Relaxed structures from a DFT study of Mg on Cu's site at the 1/2⟨110⟩ edge dislocation in Cu (Fm-3m)

They can include metastable forms and reference structures, such as a clean host or a free molecule. Learned potentials proposed many of the starting structures, and made any amorphous part.

The defect in the perfect supercell (Cu287Mg), relaxed in PBEsol with the first 48 atoms held:
288
Lattice="20.1574 0 0 10.0787 18.5157 0 0 0 8.7284" pbc="T T T"
Cu 5.039 6.172 0
Cu 7.559 6.172 0
Cu 10.079 6.172 0
Cu 12.598 6.172 0
Cu 8.819 2.057 0.727
Cu 16.378 8.229 0.727
Cu 18.898 8.229 0.727
Cu 21.417 8.229 0.727
Cu 18.898 14.401 0.727
Cu 7.559 4.115 1.455
Cu 10.079 4.115 1.455
Cu 17.638 10.287 1.455
Cu 20.157 10.287 1.455
Cu 8.819 0 2.182
Cu 6.299 6.172 2.182
Cu 8.819 6.172 2.182
Cu 11.339 6.172 2.182
Cu 18.898 12.344 2.182
Cu 15.118 8.229 2.91
Cu 17.638 8.229 2.91
Cu 20.157 8.229 2.91
Cu 22.677 8.229 2.91
Cu 8.819 4.115 3.637
Cu 18.898 10.287 3.637
Cu 5.039 6.172 4.364
Cu 7.559 6.172 4.364
Cu 10.079 6.172 4.364
Cu 12.598 6.172 4.364
Cu 8.819 2.057 5.092
Cu 16.378 8.229 5.092
Cu 18.898 8.229 5.092
Cu 21.417 8.229 5.092
Cu 18.898 14.401 5.092
Cu 7.559 4.115 5.819
Cu 10.079 4.115 5.819
Cu 17.638 10.287 5.819
Cu 20.157 10.287 5.819
Cu 8.819 0 6.546
Cu 6.299 6.172 6.546
Cu 8.819 6.172 6.546
Cu 11.339 6.172 6.546
Cu 18.898 12.344 6.546
Cu 15.118 8.229 7.274
Cu 17.638 8.229 7.274
Cu 20.157 8.229 7.274
Cu 22.677 8.229 7.274
Cu 8.819 4.115 8.001
Cu 18.898 10.287 8.001
Cu 0.028 0.047 0.009
Cu 2.535 0.007 0.003
Cu 5.047 0.003 0.002
Cu 7.561 0.001 0.001
Cu 10.077 0.001 0.001
Cu 12.591 0.003 0.002
Cu 15.103 0.007 0.003
Cu 17.608 0.046 0.009
Cu 15.117 6.174 -0.001
Cu 22.678 6.174 0
Cu 7.557 12.328 0.007
Cu 10.081 12.328 0.006
Cu 12.598 12.344 0.002
Cu 15.119 12.343 -0.001
Cu 17.638 12.343 -0.001
Cu 20.157 12.343 -0.001
Cu 22.677 12.343 -0.001
Cu 25.197 12.344 0.002
Cu 1.273 2.079 0.73
Cu 3.785 2.062 0.729
Cu 6.302 2.059 0.729
Cu 11.336 2.059 0.729
Cu 13.852 2.061 0.729
Cu 16.364 2.079 0.73
Cu 18.897 2.075 0.722
Cu 6.299 8.227 0.729
Cu 8.819 8.225 0.73
Cu 11.339 8.227 0.73
Cu 13.858 8.23 0.728
Cu 23.937 8.23 0.728
Cu 11.334 14.406 0.726
Cu 13.861 14.401 0.726
Cu 16.381 14.4 0.726
Cu 21.415 14.4 0.726
Cu 23.935 14.401 0.726
Cu 26.462 14.406 0.726
Cu 8.819 14.356 0.763
Cu 2.525 4.123 1.456
Cu 5.041 4.116 1.456
Cu 12.596 4.117 1.456
Cu 15.112 4.123 1.456
Cu 17.636 4.123 1.451
Cu 20.159 4.123 1.451
Cu 7.559 10.28 1.46
Cu 10.079 10.28 1.46
Cu 12.598 10.287 1.456
Cu 15.119 10.286 1.454
Cu 22.676 10.286 1.454
Cu 25.197 10.287 1.456
Cu 10.109 16.459 1.496
Cu 12.618 16.461 1.454
Cu 15.128 16.459 1.456
Cu 17.641 16.459 1.455
Cu 20.155 16.459 1.455
Cu 22.667 16.459 1.456
Cu 25.177 16.462 1.455
Cu 27.687 16.459 1.496
Cu 1.274 0.008 2.182
Cu 3.789 0.004 2.185
Cu 6.304 0.002 2.184
Cu 11.334 0.002 2.184
Cu 13.849 0.004 2.186
Cu 16.364 0.008 2.183
Cu 3.781 6.175 2.183
Cu 13.856 6.175 2.183
Cu 16.377 6.175 2.181
Cu 18.897 6.177 2.179
Cu 21.418 6.175 2.181
Cu 8.819 12.325 2.203
Cu 11.338 12.345 2.186
Cu 13.859 12.343 2.181
Cu 16.379 12.343 2.18
Cu 21.416 12.343 2.181
Cu 23.936 12.344 2.181
Cu 26.457 12.345 2.186
Cu 28.976 18.512 2.162
Cu 2.525 2.061 2.911
Cu 5.043 2.06 2.912
Cu 7.56 2.058 2.91
Cu 10.077 2.059 2.91
Cu 12.595 2.06 2.912
Cu 15.113 2.061 2.911
Cu 17.637 2.06 2.899
Cu 20.158 2.06 2.899
Cu 5.04 8.23 2.91
Cu 7.559 8.227 2.912
Cu 10.079 8.227 2.912
Cu 12.598 8.23 2.911
Cu 10.081 14.396 2.927
Cu 12.603 14.399 2.906
Cu 15.122 14.4 2.906
Cu 17.64 14.4 2.908
Cu 20.156 14.4 2.909
Cu 22.673 14.4 2.907
Cu 25.192 14.4 2.907
Cu 27.714 14.397 2.927
Cu 3.781 4.116 3.638
Cu 6.301 4.116 3.638
Cu 11.337 4.116 3.638
Cu 13.856 4.116 3.638
Cu 16.377 4.116 3.634
Cu 18.897 4.122 3.628
Cu 21.417 4.115 3.634
Cu 6.299 10.286 3.64
Cu 8.819 10.279 3.646
Cu 11.339 10.286 3.64
Cu 13.86 10.285 3.636
Cu 16.379 10.285 3.636
Cu 21.416 10.285 3.636
Cu 23.935 10.285 3.636
Cu 11.366 16.458 3.637
Cu 13.871 16.458 3.637
Cu 16.383 16.458 3.637
Cu 18.898 16.458 3.637
Cu 21.412 16.459 3.637
Cu 23.925 16.458 3.637
Cu 26.43 16.459 3.637
Cu 28.976 16.458 3.637
Cu 0.003 0.004 4.346
Cu 17.635 0.005 4.347
Cu 2.525 0.001 4.367
Cu 5.044 0.001 4.367
Cu 7.561 0.001 4.365
Cu 10.078 0.001 4.365
Cu 12.595 0.002 4.367
Cu 15.113 0.002 4.367
Cu 15.118 6.171 4.363
Cu 17.637 6.174 4.362
Cu 20.158 6.174 4.362
Cu 22.676 6.171 4.363
Cu 7.559 12.341 4.375
Cu 10.08 12.341 4.374
Cu 12.604 12.34 4.362
Cu 15.122 12.341 4.362
Cu 17.639 12.343 4.363
Cu 20.157 12.343 4.363
Cu 22.674 12.341 4.362
Cu 25.192 12.34 4.363
Cu 1.259 2.056 5.088
Cu 3.781 2.058 5.093
Cu 6.301 2.058 5.093
Cu 11.337 2.058 5.093
Cu 13.857 2.058 5.093
Cu 16.379 2.057 5.088
Cu 18.898 2.076 5.071
Cu 6.298 8.226 5.093
Cu 8.819 8.224 5.095
Cu 11.34 8.226 5.093
Cu 13.86 8.226 5.091
Cu 23.935 8.226 5.091
Cu 8.819 14.404 5.112
Cu 11.352 14.394 5.091
Cu 13.868 14.397 5.088
Cu 16.382 14.399 5.089
Cu 21.413 14.399 5.089
Cu 23.928 14.397 5.088
Cu 26.443 14.393 5.091
Cu 2.519 4.114 5.817
Cu 5.04 4.115 5.819
Cu 12.598 4.115 5.819
Cu 15.118 4.114 5.817
Cu 17.637 4.121 5.813
Cu 20.158 4.12 5.813
Cu 7.558 10.278 5.823
Cu 10.081 10.278 5.823
Cu 12.604 10.278 5.818
Cu 15.12 10.284 5.818
Cu 22.675 10.285 5.818
Cu 25.192 10.278 5.818
Cu 10.108 16.458 5.778
Cu 12.618 16.455 5.819
Cu 15.128 16.458 5.817
Cu 17.641 16.458 5.819
Cu 20.155 16.458 5.818
Cu 22.667 16.458 5.817
Cu 25.177 16.455 5.819
Cu 27.687 16.457 5.777
Cu 3.782 0 6.547
Cu 6.302 0.001 6.547
Cu 11.336 0.001 6.548
Cu 13.856 0 6.548
Cu 18.898 0.045 6.51
Cu 3.779 6.171 6.546
Cu 13.858 6.171 6.546
Cu 16.377 6.174 6.544
Cu 18.898 6.176 6.543
Cu 21.418 6.174 6.544
Cu 11.352 12.322 6.544
Cu 13.864 12.34 6.545
Cu 16.381 12.342 6.545
Cu 21.415 12.342 6.545
Cu 23.931 12.339 6.545
Cu 26.443 12.322 6.544
Cu 11.333 18.51 6.548
Cu 26.462 18.51 6.548
Cu 8.819 12.326 6.552
Cu 2.52 2.057 7.272
Cu 5.04 2.058 7.274
Cu 7.56 2.058 7.274
Cu 10.078 2.058 7.274
Cu 12.598 2.058 7.274
Cu 15.118 2.057 7.272
Cu 17.636 2.073 7.267
Cu 20.16 2.073 7.266
Cu 5.038 8.227 7.274
Cu 7.558 8.225 7.276
Cu 10.08 8.225 7.276
Cu 12.6 8.227 7.275
Cu 10.108 14.355 7.264
Cu 12.614 14.394 7.271
Cu 15.126 14.399 7.272
Cu 17.64 14.4 7.273
Cu 20.155 14.4 7.273
Cu 22.669 14.399 7.272
Cu 25.181 14.394 7.271
Cu 27.688 14.354 7.264
Cu 3.78 4.115 8.001
Cu 6.3 4.115 8.001
Cu 11.338 4.115 8.001
Cu 13.857 4.115 8.001
Cu 16.376 4.122 7.998
Cu 18.898 4.125 7.996
Cu 21.419 4.122 7.998
Cu 6.297 10.279 8.004
Cu 8.819 10.276 8.006
Cu 11.341 10.279 8.004
Cu 13.859 10.286 8.002
Cu 16.378 10.286 8.001
Cu 21.417 10.286 8.001
Cu 23.936 10.286 8.002
Cu 11.395 16.459 8.001
Cu 13.888 16.458 8.001
Cu 16.389 16.459 8.001
Cu 18.898 16.459 8.001
Cu 21.407 16.458 8.001
Cu 23.907 16.458 8.001
Cu 26.4 16.458 8.001
Mg 28.976 16.458 8.001
Cu 17.637 6.176 8.726
Cu 20.158 6.176 8.726
